Relaxed surfaces of Bi3Sb2Se2 (R-3m)

Miller indices refer to the conventional cell with roughly a = 4.2 Å, c = 41.3 Å. A slab's termination, or an adsorbate's site, needn't be the most stable one. Unless it was free, the lattice is the bulk crystal's, which may come from another functional.

A (0001) slab with H added as an adsorbate (9 Bi, 1 H, 6 Sb and 6 Se atoms), relaxed in RPBE with the first 15 atoms held:
22
Lattice="0 7.3351 0 -6.3524 3.6676 0 0 0 25.8292" pbc="T T F"
Se 0 0 5.817
Se -2.117 3.668 5.817
Se -4.235 7.335 5.817
Bi -4.235 2.445 7.365
Bi 0 2.445 7.365
Bi -2.117 6.113 7.365
Sb -2.117 1.223 9.663
Sb -4.235 4.89 9.663
Sb 0 4.89 9.663
Bi 0 0 11.665
Bi -2.117 3.668 11.665
Bi -4.235 7.335 11.665
Sb -4.235 2.445 13.666
Sb 0 2.445 13.666
Sb -2.117 6.113 13.666
Bi -4.063 4.98 15.649
Bi -2.127 1.279 15.871
Bi -6.302 8.509 15.852
Se -2.125 3.679 17.389
Se -4.231 7.323 17.389
Se -0.212 7.224 17.766
H -1.367 6.563 18.428

A (0001) slab with H added as an adsorbate (9 Bi, 1 H, 6 Sb and 6 Se atoms), relaxed in RPBE with the first 15 atoms held:
22
Lattice="0 7.3351 0 -6.3524 3.6676 0 0 0 25.8292" pbc="T T F"
Se 0 0 5.817
Se -2.117 3.668 5.817
Se -4.235 7.335 5.817
Bi -4.235 2.445 7.365
Bi 0 2.445 7.365
Bi -2.117 6.113 7.365
Sb -2.117 1.223 9.663
Sb -4.235 4.89 9.663
Sb 0 4.89 9.663
Bi 0 0 11.665
Bi -2.117 3.668 11.665
Bi -4.235 7.335 11.665
Sb -4.235 2.445 13.666
Sb 0 2.445 13.666
Sb -2.117 6.113 13.666
Bi -2.26 1.305 15.789
Bi 0 4.725 15.789
Bi -4.092 4.973 15.789
Se -2.117 3.668 17.42
Se -4.235 7.335 17.42
Se 0 0 17.488
H 0 0 18.981

A (0001) slab (9 Bi, 6 Sb and 6 Se atoms), relaxed in RPBE with the first 15 atoms held:
21
Lattice="0 7.3351 0 -6.3524 3.6676 0 0 0 25.8292" pbc="T T F"
Se 0 0 5.817
Se -2.117 3.668 5.817
Se -4.235 7.335 5.817
Bi -4.235 2.445 7.365
Bi 0 2.445 7.365
Bi -2.117 6.113 7.365
Sb -2.117 1.223 9.663
Sb -4.235 4.89 9.663
Sb 0 4.89 9.663
Bi 0 0 11.665
Bi -2.117 3.668 11.665
Bi -4.235 7.335 11.665
Sb -4.235 2.445 13.666
Sb 0 2.445 13.666
Sb -2.117 6.113 13.666
Bi -2.108 1.224 15.96
Bi -4.229 4.894 15.96
Bi -6.346 8.566 15.962
Se -6.348 3.671 17.518
Se -2.117 3.669 17.51
Se -4.234 7.337 17.51
